Relaxed surfaces of LaLiSb2 (P4/nmm)

Miller indices refer to the conventional cell with roughly a = 4.4 Å, c = 10.8 Å. A slab's termination, or an adsorbate's site, needn't be the most stable one. Unless it was free, the lattice is the bulk crystal's, which may come from another functional.

A (102) slab with N added as an adsorbate (La12Li12NSb24), relaxed in RPBE with the first 32 atoms held:
49
Lattice="8.8319 0 0 0 14.3764 0 0 0 24.351" pbc="T T F"
Sb 1.104 4.956 6.548
Sb 5.52 4.956 6.548
Li 1.104 12.236 6.539
Li 5.52 12.236 6.539
La 1.104 1.693 6.989
La 5.52 1.693 6.989
Sb 1.104 9.599 7.25
Sb 5.52 9.599 7.25
Sb 3.312 13.811 7.492
Sb 7.728 13.811 7.492
La 3.312 7.365 8.221
La 7.728 7.365 8.221
Sb 3.312 3.988 8.26
Sb 7.728 3.988 8.26
Li 3.312 10.975 8.25
Li 7.728 10.975 8.25
Li 1.104 9.625 10.051
Li 5.52 9.625 10.051
La 1.104 13.257 10.076
La 5.52 13.257 10.076
Sb 1.104 2.424 10.191
Sb 5.52 2.424 10.191
Sb 1.104 6.823 10.671
Sb 5.52 6.823 10.671
Sb 3.312 11.079 11.18
Sb 7.728 11.079 11.18
Sb 3.312 1.101 11.66
Sb 7.728 1.101 11.66
La 3.312 4.645 11.775
La 7.728 4.645 11.775
Li 3.312 8.276 11.8
Li 7.728 8.276 11.8
Sb 1.104 13.821 13.549
Li 5.52 6.936 13.586
Li 1.104 7.116 13.643
La 1.104 10.538 13.622
La 5.52 10.576 13.613
Sb 5.52 13.886 13.616
Sb 5.521 4.118 14.34
Sb 1.104 4.388 14.271
Sb 3.341 8.368 14.624
Sb 7.699 8.368 14.624
La 3.119 1.895 14.993
La 7.922 1.896 14.993
Li 3.418 5.759 15.335
Li 7.621 5.76 15.335
Sb 3.3 12.911 15.297
Sb 7.739 12.912 15.297
N 1.104 2.682 15.579
